Relaxed structures from a DFT study of randomly placed Cu atoms on Al sites in RhAl (Pm-3m); 2.8 per 100 lattice sites, or 6% of the Al sites

They can include metastable forms, forms that only their symmetry keeps from distorting, and reference structures, such as a clean host or a free molecule. Many lattices were held, and may come from another functional. Learned potentials proposed many of the starting structures, and made any amorphous part.

A periodic cell (100 Al, 6 Cu and 106 Rh atoms), relaxed in PBEsol with the lattice free:
212
Lattice="-0.0003 -11.886 5.9394 2.9658 -5.9427 -11.8785 14.8452 2.9733 2.9726" pbc="T T T"
Al 10.381 -4.463 -10.385
Al 4.461 -7.43 -10.345
Rh 2.973 -11.89 -8.902
Rh 2.955 -8.932 -8.924
Rh 5.959 -8.927 -8.927
Rh 8.896 -5.962 -8.914
Rh 11.887 -5.956 -8.91
Rh 2.951 -5.929 -8.929
Rh 5.951 -5.931 -8.924
Al 4.459 -13.367 -7.415
Al 7.422 -10.397 -7.372
Al 10.38 -10.391 -7.412
Al 4.462 -10.349 -7.413
Cu 4.456 -7.431 -7.419
Al 7.378 -7.425 -7.37
Al 10.377 -7.387 -7.41
Al 13.354 -7.421 -7.415
Al 4.46 -4.504 -7.419
Al 7.464 -4.459 -7.418
Cu 10.388 -4.453 -7.415
Al 13.31 -4.455 -7.414
Al 16.332 -4.457 -7.42
Rh 8.923 -11.907 -5.952
Rh 8.937 -8.912 -5.966
Rh 2.986 -2.947 -5.962
Rh 2.965 -14.865 -5.942
Rh 5.93 -14.876 -5.94
Rh 2.964 -11.894 -5.938
Rh 5.923 -11.919 -5.95
Rh 11.876 -11.879 -5.934
Rh 2.942 -8.932 -5.917
Rh 5.927 -8.939 -5.947
Rh 11.886 -8.914 -5.932
Rh 14.849 -8.912 -5.935
Rh 11.894 -5.954 -5.912
Rh 2.962 -5.945 -5.935
Rh 5.936 -5.896 -5.937
Rh 8.907 -5.936 -5.932
Rh 14.847 -5.936 -5.935
Rh 5.936 -2.958 -5.939
Rh 14.844 -2.973 -5.943
Rh 8.888 -2.944 -5.918
Rh 11.884 -2.946 -5.916
Al 4.457 -13.379 -4.452
Al 10.384 -13.377 -4.451
Al 13.347 -13.38 -4.452
Al 7.428 -13.343 -4.451
Al 4.499 -10.398 -4.457
Cu 7.426 -10.377 -4.451
Al 10.338 -10.395 -4.456
Al 13.351 -10.4 -4.452
Cu 7.419 -7.452 -4.453
Al 4.502 -7.426 -4.504
Al 10.34 -7.424 -4.455
Al 13.352 -7.419 -4.453
Cu 1.483 -4.455 -4.457
Al 4.413 -4.456 -4.458
Al 7.416 -4.499 -4.458
Al 10.381 -4.453 -4.494
Al 10.378 -1.477 -4.451
Al 13.353 -1.487 -4.454
Al 4.456 -16.352 -4.449
Al 7.419 -16.352 -4.446
Al 16.331 -10.398 -4.449
Al 16.333 -7.42 -4.447
Al 13.359 -4.45 -4.448
Al 16.376 -4.455 -4.447
Al 16.333 -1.491 -4.407
Rh 2.965 -14.858 -2.974
Rh 5.929 -14.866 -2.967
Rh 8.887 -14.853 -2.979
Rh 14.85 -14.863 -2.969
Rh 11.886 -14.846 -2.974
Rh 2.961 -11.885 -2.974
Rh 5.921 -11.91 -2.96
Rh 8.922 -11.902 -2.954
Rh 11.877 -11.878 -2.968
Rh 14.845 -11.89 -2.971
Rh 2.953 -8.918 -2.972
Rh 11.885 -8.91 -2.97
Rh 14.844 -8.916 -2.97
Rh 2.979 -5.963 -2.955
Rh 5.925 -5.919 -2.955
Rh 11.873 -5.94 -2.96
Rh 14.837 -5.943 -2.966
Rh 2.987 -2.953 -2.959
Rh 5.946 -2.968 -2.973
Rh 8.9 -2.968 -2.961
Rh 11.861 -2.967 -2.957
Rh 14.82 -2.987 -2.985
Rh 5.907 -8.911 -2.948
Rh 8.936 -8.909 -2.942
Rh 8.922 -5.917 -2.949
Al 4.458 -13.373 -1.485
Al 7.421 -13.372 -1.486
Al 10.378 -13.41 -1.486
Al 13.353 -13.375 -1.485
Al 16.332 -13.379 -1.476
Al 1.487 -10.396 -1.492
Al 4.459 -10.391 -1.496
Al 7.418 -10.393 -1.537
Al 10.379 -10.394 -1.491
Al 13.356 -10.4 -1.486
Al 16.331 -10.402 -1.484
Al 1.487 -7.426 -1.491
Al 4.457 -7.43 -1.501
Al 7.417 -7.426 -1.537
Al 10.378 -7.431 -1.488
Al 13.355 -7.425 -1.488
Al 16.335 -7.42 -1.488
Al 1.492 -4.459 -1.535
Al 4.456 -4.462 -1.492
Al 7.418 -4.456 -1.489
Al 10.379 -4.458 -1.488
Al 13.353 -4.454 -1.484
Al 16.332 -4.412 -1.485
Al 1.489 -1.49 -1.488
Al 4.455 -1.489 -1.491
Al 10.382 -1.482 -1.482
Al 13.401 -1.486 -1.487
Al 7.418 -1.442 -1.488
Rh 2.967 -11.873 -0.004
Rh 5.942 -11.87 -0.004
Rh 8.9 -11.867 -0.003
Rh 11.869 -11.874 -0.003
Rh 14.843 -11.887 -0.007
Rh 2.967 -8.91 0.001
Rh 5.942 -8.911 0.004
Rh 8.896 -8.91 0.008
Rh 11.875 -8.912 0.003
Rh 14.842 -8.914 -0.002
Rh 2.97 -5.943 0.005
Rh 5.938 -5.945 0.008
Rh 8.899 -5.944 0.013
Rh 11.867 -5.944 0.007
Rh 14.837 -5.946 0
Rh 2.969 -2.975 -0.005
Rh 5.94 -2.978 -0.005
Rh 8.898 -2.976 0.004
Rh 11.863 -2.967 0.005
Rh 14.822 -2.986 0.018
Rh 0.005 -0.008 -0.01
Rh 2.961 -0.008 -0.011
Rh 5.921 -0.02 0.008
Rh 8.915 -0.012 0.016
Rh 11.874 0.002 -0.004
Rh 14.831 0.016 0.013
Al 1.49 -13.417 1.478
Al 4.46 -13.366 1.48
Al 7.421 -13.372 1.48
Al 1.486 -10.401 1.482
Al 4.458 -10.396 1.482
Al 7.42 -10.396 1.525
Al 10.383 -10.396 1.487
Al 13.36 -10.404 1.488
Al 16.332 -10.4 1.484
Al 1.49 -7.425 1.49
Al 4.458 -7.429 1.489
Al 7.417 -7.428 1.489
Al 10.379 -7.431 1.492
Al 13.359 -7.427 1.487
Al 1.495 -4.454 1.488
Al 4.456 -4.452 1.494
Al 7.415 -4.454 1.493
Al 10.382 -4.453 1.489
Al 13.36 -4.449 1.484
Al 4.461 -1.481 1.492
Al 7.417 -1.483 1.492
Al 10.379 -1.474 1.489
Al 13.361 -1.479 1.486
Al 10.385 1.483 1.488
Al 13.367 1.481 1.482
Rh 5.921 -11.898 2.95
Rh 14.827 -11.868 2.949
Rh 2.961 -11.878 2.962
Rh 8.918 -11.895 2.956
Rh 11.872 -11.882 2.975
Rh 2.963 -8.918 2.971
Rh 5.918 -8.898 2.957
Rh 8.92 -8.893 2.962
Rh 11.88 -8.913 2.975
Rh 14.849 -8.906 2.969
Rh 2.971 -5.947 2.972
Rh 5.938 -5.938 2.974
Rh 8.902 -5.935 2.982
Rh 11.875 -5.937 2.974
Rh 14.844 -5.937 2.973
Rh 5.944 -2.973 2.967
Rh 8.908 -2.973 2.979
Rh 11.877 -2.965 2.975
Rh 14.85 -2.966 2.978
Rh 11.882 0.004 2.976
Rh 14.857 -0.001 2.971
Al 1.491 -10.404 4.455
Al 4.496 -10.407 4.456
Cu 7.418 -10.399 4.455
Al 10.341 -10.401 4.457
Al 13.36 -10.401 4.454
Al 7.413 -7.471 4.466
Al 4.457 -7.434 4.463
Al 10.384 -7.429 4.461
Al 13.361 -7.427 4.456
Al 10.388 -4.452 4.462
Al 13.365 -4.45 4.459
Al 13.369 -1.478 4.463
Rh 11.881 -8.918 5.937
Rh 14.849 -8.909 5.933
Rh 11.879 -5.944 5.943
Rh 14.845 -5.942 5.942
Rh 5.918 -8.917 5.957
Rh 8.92 -8.902 5.955
Al 13.363 -7.437 7.426

A periodic cell (100 Al, 6 Cu and 106 Rh atoms), relaxed in PBEsol with the lattice free:
212
Lattice="-2.964 11.8828 5.9416 2.9658 -5.9397 11.8805 14.8364 2.9744 0.0005" pbc="T T T"
Al 7.416 4.46 1.445
Al 1.491 1.442 1.482
Al 4.454 1.493 1.483
Al 7.41 1.49 1.477
Al 10.381 1.495 1.48
Al 10.386 4.458 1.495
Al 13.358 4.463 1.489
Rh 2.992 0.012 2.987
Rh 5.94 -0.009 2.963
Rh 0.007 2.979 2.976
Rh 2.965 2.975 2.98
Rh 5.936 2.969 2.988
Rh 8.889 2.965 2.982
Rh 11.85 2.984 2.951
Rh 14.84 3.011 2.968
Rh -0.017 5.931 2.954
Rh 2.982 5.928 2.965
Rh 5.927 5.922 2.973
Rh 8.919 5.922 2.966
Rh 11.879 5.952 2.98
Al 1.438 -1.488 4.402
Al 4.448 -1.487 4.45
Al 1.486 1.485 4.452
Al 4.451 1.48 4.45
Al 7.417 1.484 4.452
Al 10.425 1.484 4.45
Cu 13.353 1.486 4.453
Al 13.357 4.408 4.452
Al 1.484 4.506 4.457
Al 4.452 4.457 4.455
Al 7.418 4.499 4.455
Al 10.388 4.453 4.454
Al -1.44 7.43 4.458
Cu 1.483 7.425 4.454
Al 4.455 7.426 4.457
Cu 7.426 7.427 4.458
Al 10.342 7.43 4.455
Al 13.355 7.429 4.455
Al 7.421 10.358 4.458
Al 10.391 10.406 4.458
Rh 2.97 -0.01 5.943
Rh 5.936 -0.007 5.933
Rh 8.893 -0.004 5.923
Rh 11.847 -0.018 5.948
Rh 0.004 2.967 5.937
Rh 2.966 2.962 5.942
Rh 5.935 2.96 5.943
Rh 8.892 2.961 5.937
Rh 11.882 5.946 5.935
Rh -0.001 8.911 5.94
Rh 11.872 8.911 5.936
Rh 0.028 11.898 5.919
Rh 2.972 11.876 5.933
Rh 5.936 11.887 5.932
Rh 8.895 11.899 5.931
Rh 11.848 11.873 5.917
Rh 14.856 -0.011 5.959
Rh 11.85 2.983 5.957
Rh 14.855 2.98 5.961
Rh -0.019 5.925 5.96
Rh 2.978 5.928 5.958
Rh 5.929 5.926 5.959
Rh 8.924 5.924 5.959
Rh 2.983 8.921 5.954
Rh 5.932 8.925 5.955
Rh 8.922 8.932 5.956
Al 1.48 -1.488 7.425
Al 4.451 -1.485 7.428
Al 1.48 1.477 7.42
Al 4.452 1.48 7.424
Al 7.422 1.48 7.429
Al 10.379 1.481 7.428
Al 13.347 1.481 7.384
Al 1.484 4.458 7.42
Al 4.454 4.463 7.419
Al 7.421 4.456 7.424
Al 10.386 4.454 7.419
Al 13.353 4.453 7.419
Al 1.482 7.43 7.38
Al 4.455 7.429 7.421
Al 7.424 7.43 7.379
Al 10.39 7.428 7.42
Al 13.356 7.436 7.42
Al -1.485 7.474 7.424
Cu -1.482 10.401 7.426
Al 1.445 10.397 7.419
Al 4.451 10.393 7.413
Al 7.421 10.405 7.422
Al 10.384 10.4 7.419
Al 7.421 -1.481 7.473
Al 10.387 -1.476 7.47
Al 10.434 13.372 7.467
Rh 2.962 -2.965 8.918
Rh 5.911 -2.979 8.899
Rh 8.9 -2.991 8.883
Rh 2.957 -0.001 8.913
Rh 5.909 0.018 8.895
Rh 8.902 0.032 8.881
Rh 11.896 0.023 8.901
Rh 14.842 0.004 8.925
Rh 2.966 2.972 8.906
Rh 5.935 2.98 8.91
Rh 8.9 2.984 8.915
Rh 11.866 2.978 8.917
Rh 14.83 2.97 8.92
Rh 0.003 5.937 8.916
Rh 2.968 5.945 8.918
Rh 5.941 5.948 8.918
Rh 8.903 5.948 8.918
Rh 11.872 5.943 8.91
Rh 14.837 5.942 8.911
Rh 0.024 8.896 8.931
Rh 2.975 8.91 8.912
Rh 5.942 8.911 8.911
Rh 8.905 8.906 8.915
Rh 11.871 8.901 8.911
Rh 11.87 11.844 8.907
Rh 5.928 11.884 8.904
Rh 8.881 11.874 8.885
Al 4.453 -4.452 10.402
Al 1.487 -1.484 10.402
Al 4.496 -1.481 10.4
Cu 7.442 -1.478 10.402
Cu 10.358 -1.478 10.397
Al 13.309 -1.478 10.403
Al 16.321 -1.48 10.402
Al 7.42 1.439 10.396
Al 10.384 1.44 10.4
Al 1.481 1.485 10.394
Al 4.451 1.487 10.397
Al 13.349 1.487 10.398
Al 1.486 4.459 10.396
Al 4.453 4.461 10.393
Al 7.42 4.455 10.4
Al 10.384 4.457 10.395
Al 13.348 4.458 10.398
Al 1.485 7.434 10.392
Al 4.456 7.433 10.397
Al 7.42 7.433 10.396
Al 10.386 7.435 10.396
Al 13.355 7.433 10.395
Al 4.455 10.397 10.391
Al 7.422 10.403 10.392
Al 10.387 10.45 10.39
Al 13.356 10.403 10.394
Rh 2.964 -2.958 11.884
Rh 5.907 -2.972 11.905
Rh 8.897 -2.988 11.913
Rh 11.886 -2.976 11.896
Rh 14.838 -2.962 11.877
Rh 17.786 -2.95 11.859
Rh 2.959 0.008 11.873
Rh 5.906 0.026 11.892
Rh 8.906 0.039 11.906
Rh 11.891 0.022 11.897
Rh 14.844 0.007 11.887
Rh 2.968 2.974 11.871
Rh 5.935 2.978 11.871
Rh 8.905 2.985 11.871
Rh 11.863 2.979 11.876
Rh 14.833 2.978 11.884
Rh 0.006 5.942 11.884
Rh 2.972 5.947 11.881
Rh 5.937 5.946 11.885
Rh 8.899 5.948 11.887
Rh 11.865 5.948 11.882
Rh 14.833 5.946 11.88
Rh 0.009 8.916 11.887
Rh 2.976 8.916 11.877
Rh 5.939 8.92 11.871
Rh 8.905 8.915 11.874
Rh 11.87 8.912 11.879
Al 7.419 -1.471 13.33
Al 4.453 -1.481 13.372
Al 1.483 1.488 13.368
Al 4.455 1.485 13.41
Al 7.425 1.483 13.365
Al 10.38 1.481 13.41
Al 13.348 1.485 13.37
Al 16.322 1.494 13.373
Al 1.492 4.458 13.375
Al 4.457 4.456 13.372
Al 7.419 4.451 13.378
Al 10.379 4.458 13.371
Al 13.346 4.458 13.372
Al 1.492 7.435 13.373
Al 4.459 7.436 13.378
Al 7.415 7.438 13.378
Al 10.381 7.438 13.373
Al 13.352 7.435 13.37
Al 10.389 10.407 13.366
Al 13.356 10.408 13.368
Rh 2.951 2.987 14.829
Rh 5.948 2.98 14.836
Rh 8.895 2.985 14.841
Rh 11.884 2.993 14.836
Rh 0.006 5.944 14.844
Rh 14.832 5.95 14.845
Rh 8.927 8.908 14.838
Rh 14.834 2.978 14.855
Rh 2.974 5.943 14.852
Rh 5.933 5.94 14.862
Rh 8.902 5.947 14.859
Rh 11.864 5.955 14.852
Rh 11.879 8.924 14.853
Al 4.453 4.413 16.337
Al 7.418 4.457 16.338
Al 10.384 7.435 16.339
Al 13.355 7.435 16.341
Al 4.451 7.476 16.345
Al 7.414 7.482 16.341
Al 1.487 4.459 16.382

A periodic cell (100 Al, 6 Cu and 106 Rh atoms), relaxed in PBEsol with the lattice free:
212
Lattice="-0.0032 -5.9374 11.8761 -8.9103 8.9077 5.9412 -11.8776 -8.9075 -2.9665" pbc="T T T"
Al -13.365 -7.423 -1.485
Al -10.395 -7.416 -1.489
Rh -11.883 -8.909 -0.008
Rh -8.929 -5.959 0.02
Rh -14.85 -5.944 0.003
Rh -11.888 -5.936 -0.002
Rh -8.925 -2.95 0.021
Rh -5.925 -2.949 0.021
Al -7.429 -4.453 1.441
Al -13.359 -7.423 1.491
Al -10.393 -7.419 1.488
Al -16.326 -4.454 1.491
Al -13.36 -4.452 1.491
Al -10.392 -4.455 1.485
Al -4.463 -4.452 1.485
Al -13.362 -1.483 1.486
Al -10.389 -1.49 1.484
Al -7.426 -1.488 1.48
Al -4.461 -1.489 1.48
Al -1.487 -1.484 1.482
Al -4.455 1.481 1.48
Rh -11.859 -8.884 2.95
Rh -8.901 -8.905 2.969
Rh -14.841 -5.935 2.97
Rh -11.882 -5.933 2.969
Rh -8.905 -5.935 2.976
Rh -5.947 -5.932 2.976
Rh -17.813 -2.979 2.972
Rh -14.85 -2.975 2.973
Rh -11.874 -2.966 2.97
Rh -8.911 -2.97 2.976
Rh -5.945 -2.97 2.981
Rh -2.97 -2.965 2.964
Rh -17.835 -0.022 2.993
Rh -14.831 -0.024 2.995
Rh -11.866 -0.002 2.965
Rh -8.909 -0.004 2.968
Rh -5.94 -0.003 2.971
Rh -2.97 -0.006 2.96
Rh -8.901 2.967 2.974
Rh -5.937 2.963 2.973
Al -16.334 1.535 4.409
Cu -13.358 -10.389 4.459
Al -10.431 -10.386 4.473
Al -13.359 -7.469 4.509
Al -10.388 -7.425 4.465
Al -7.424 -7.42 4.509
Al -16.327 -4.455 4.463
Al -13.357 -4.453 4.466
Al -10.395 -4.46 4.473
Al -7.43 -4.45 4.468
Al -4.457 -4.451 4.466
Al -19.299 -1.477 4.453
Al -16.333 -1.478 4.458
Al -13.367 -1.479 4.457
Al -10.396 -1.487 4.507
Al -7.429 -1.486 4.461
Al -4.455 -1.485 4.461
Al -1.483 -1.481 4.503
Al -13.363 1.485 4.458
Al -10.395 1.483 4.458
Al -7.426 1.478 4.462
Al -4.45 1.478 4.461
Al -13.415 4.45 4.452
Al -10.398 4.453 4.454
Al -7.421 4.451 4.458
Rh -14.893 -8.906 5.941
Rh -11.844 -8.904 5.947
Rh -8.904 -8.923 5.924
Rh -14.868 -5.916 5.918
Rh -11.869 -5.927 5.929
Rh -8.924 -5.928 5.935
Rh -5.916 -5.916 5.927
Rh -17.822 -2.968 5.94
Rh -14.856 -2.958 5.944
Rh -11.905 -2.975 5.929
Rh -8.892 -2.978 5.932
Rh -2.986 -2.984 5.923
Rh -17.818 -0.002 5.944
Rh -14.863 -0.001 5.948
Rh -11.901 0.024 5.924
Rh -8.896 0.022 5.924
Rh -5.941 -0.002 5.946
Rh -2.982 0.022 5.917
Rh -11.872 2.981 5.942
Rh -8.911 2.977 5.944
Rh -5.94 2.967 5.941
Rh -11.875 5.936 5.936
Rh -8.907 5.939 5.937
Rh -11.87 -11.902 5.965
Rh -5.942 -2.953 5.954
Rh -14.837 2.95 5.963
Al -10.395 -10.391 7.424
Al -13.366 -10.344 7.378
Al -16.288 -7.424 7.422
Cu -13.373 -7.423 7.429
Al -10.395 -7.429 7.426
Cu -7.417 -7.421 7.426
Al -4.503 -7.427 7.425
Al -16.335 -4.452 7.428
Al -13.366 -4.499 7.426
Al -7.428 -4.499 7.427
Al -4.455 -4.451 7.428
Al -10.399 -4.413 7.427
Al -1.484 -4.404 7.425
Al -19.301 -1.476 7.433
Al -16.334 -1.48 7.428
Al -13.328 -1.48 7.428
Cu -10.401 -1.477 7.429
Al -7.472 -1.483 7.428
Al -4.409 -1.48 7.428
Al -10.402 1.441 7.426
Al -16.339 1.49 7.429
Al -13.373 1.492 7.425
Al -7.43 1.484 7.427
Al -4.454 1.484 7.426
Al -10.397 4.455 7.426
Al -7.425 4.457 7.427
Rh -11.903 -11.883 8.912
Rh -8.949 -11.882 8.904
Rh -14.874 -8.931 8.931
Rh -11.885 -8.931 8.932
Rh -8.943 -8.902 8.898
Rh -5.897 -8.908 8.904
Rh -17.827 -5.94 8.899
Rh -14.878 -5.916 8.92
Rh -11.869 -5.93 8.921
Rh -8.924 -5.927 8.922
Rh -5.922 -5.915 8.928
Rh -2.962 -5.949 8.902
Rh -20.767 -2.984 8.895
Rh -17.814 -2.967 8.905
Rh -14.857 -2.961 8.897
Rh -11.908 -2.978 8.924
Rh -8.894 -2.977 8.924
Rh -5.946 -2.953 8.901
Rh -2.987 -2.989 8.927
Rh -14.86 0.006 8.904
Rh -11.906 0.024 8.93
Rh -8.901 0.024 8.93
Rh -5.953 0.002 8.906
Rh -11.88 2.98 8.91
Rh -8.919 2.979 8.907
Rh -5.952 2.97 8.909
Rh -8.913 5.947 8.901
Al -7.428 -7.472 10.337
Al -13.37 -7.418 10.347
Al -10.402 -1.487 10.346
Al -13.365 -10.389 10.388
Al -10.351 -10.385 10.378
Cu -7.428 -10.392 10.391
Al -16.332 -7.422 10.393
Al -10.399 -7.427 10.386
Al -4.46 -7.426 10.385
Al -16.329 -4.455 10.437
Al -13.364 -4.45 10.39
Al -10.397 -4.461 10.38
Al -7.432 -4.454 10.381
Al -4.459 -4.451 10.38
Al -19.3 -4.446 10.401
Al -1.486 -4.449 10.388
Al -16.336 -1.484 10.403
Al -13.375 -1.485 10.402
Al -7.431 -1.483 10.39
Al -4.459 -1.484 10.389
Al -13.368 1.483 10.399
Al -10.399 1.485 10.396
Al -7.429 1.485 10.392
Al -10.397 4.458 10.4
Al -7.432 4.459 10.398
Rh -14.854 -8.913 11.89
Rh -11.891 -8.909 11.882
Rh -17.837 -5.96 11.859
Rh -14.826 -5.963 11.865
Rh -11.876 -5.939 11.885
Rh -8.905 -5.935 11.878
Rh -5.948 -5.932 11.877
Rh -2.977 -5.942 11.871
Rh -0.012 -5.939 11.869
Rh -17.823 -2.956 11.856
Rh -14.834 -2.959 11.86
Rh -11.868 -2.972 11.886
Rh -8.912 -2.966 11.883
Rh -5.945 -2.968 11.877
Rh -2.977 -2.977 11.878
Rh -14.832 -0.015 11.863
Rh -11.869 -0.003 11.889
Rh -8.913 -0.003 11.887
Rh -5.951 0.002 11.875
Rh -11.871 2.961 11.888
Rh -8.915 2.964 11.882
Al -16.332 -7.372 13.365
Cu -16.334 -4.458 13.364
Al -13.411 -4.453 13.365
Al -10.397 -4.458 13.358
Al -7.429 -4.456 13.359
Al -19.26 -4.444 13.362
Al -16.334 -1.486 13.412
Al -13.365 -1.488 13.363
Al -10.394 -1.487 13.361
Al -7.423 -1.484 13.362
Al -4.454 -1.482 13.358
Al -10.397 1.486 13.367
Al -7.423 1.488 13.364
Rh -14.809 -2.978 14.845
Rh -11.863 -2.972 14.849
Rh -11.864 -0.005 14.85
Rh -8.917 2.964 14.848
Rh -8.904 -0.004 14.851
Rh -5.938 -0.009 14.852
Al -10.397 1.485 16.329
Al -7.422 1.491 16.332
